Relaxed point defects in SrPdTeO6 (P312)

Each is one defect in a periodic cell, named by the atoms that it adds and removes. Nearby atoms may have rearranged, and its site needn't be the most stable one. Unless it was free, the lattice is the bulk crystal's, which may come from another functional.

One Te vacancy (O48Pd8Sr8Te7, charge +1, atomic moments summing to 2.5 μB), loosely relaxed in r2SCAN:
71
Lattice="-5.1928 -8.9942 0 -10.3856 0 0 0 0 -10.8492" pbc="T T T"
Sr -7.732 -4.6 -10.833
Sr -2.646 -4.463 -10.83
O -7.144 -0.154 -9.584
O -9.266 -7.245 -9.344
O -4.26 -1.798 -9.277
O -9.534 -1.689 -9.321
O -7.091 -8.986 -9.208
O -6.671 -6.309 -9.171
O -9.583 -4.349 -9.169
O -11.991 -2.901 -9.173
O -6.831 -2.88 -9.191
O -12.076 -6.319 -9.103
O -4.467 -4.551 -9.038
O -14.58 -7.888 -8.564
Pd -7.841 -1.39 -8.327
O -11.899 -7.287 -8.16
Pd -10.325 -5.949 -8.248
Te -7.773 -7.518 -8.14
Te -10.38 -2.95 -8.11
Te -5.221 -3.003 -8.115
Pd -2.628 -1.517 -8.139
Pd -5.16 -6.077 -7.85
O -14.083 -8.673 -7.592
O -6.154 -1.578 -7.158
O -8.57 -8.955 -7.13
O -8.714 -6.216 -7.076
O -11.004 -4.465 -7.062
O -5.934 -4.448 -7.018
O -3.668 -2.798 -6.989
O -8.836 -2.629 -7.016
O -0.968 -1.659 -7.033
O -6.298 -7.394 -6.877
O -3.775 -6.129 -6.55
Sr -7.883 -4.452 -5.422
Sr -12.873 -4.338 -5.361
Sr -5.128 -0.089 -5.371
Sr -10.34 -0.04 -5.346
O -12.323 -8.946 -3.848
O -7.082 -8.917 -3.809
O -14.579 -7.349 -3.769
O -9.372 -7.332 -3.814
O -12.061 -6.175 -3.794
O -6.843 -6.128 -3.793
O -9.723 -4.447 -3.768
O -4.436 -4.44 -3.757
O -6.715 -2.855 -3.807
O -9.413 -1.724 -3.773
O -4.185 -1.695 -3.798
O -11.907 -2.812 -3.742
Te -12.969 -7.502 -2.715
Te -7.766 -7.456 -2.735
Pd -10.388 -5.995 -2.704
Pd -5.164 -5.968 -2.694
Te -5.132 -2.986 -2.701
Pd -7.736 -1.508 -2.719
Pd -2.53 -1.461 -2.69
Te -10.331 -2.999 -2.643
O -13.631 -8.968 -1.651
O -6.048 -1.654 -1.655
O -8.405 -8.911 -1.641
O -11.368 -7.378 -1.644
O -6.19 -7.303 -1.622
O -13.891 -6.218 -1.584
O -8.711 -6.182 -1.633
O -11.036 -4.455 -1.578
O -5.793 -4.422 -1.587
O -8.711 -2.873 -1.604
O -3.542 -2.81 -1.603
O -11.247 -1.661 -1.585
Sr -10.266 -8.99 -0.026
Sr -15.539 -8.932 -0.039
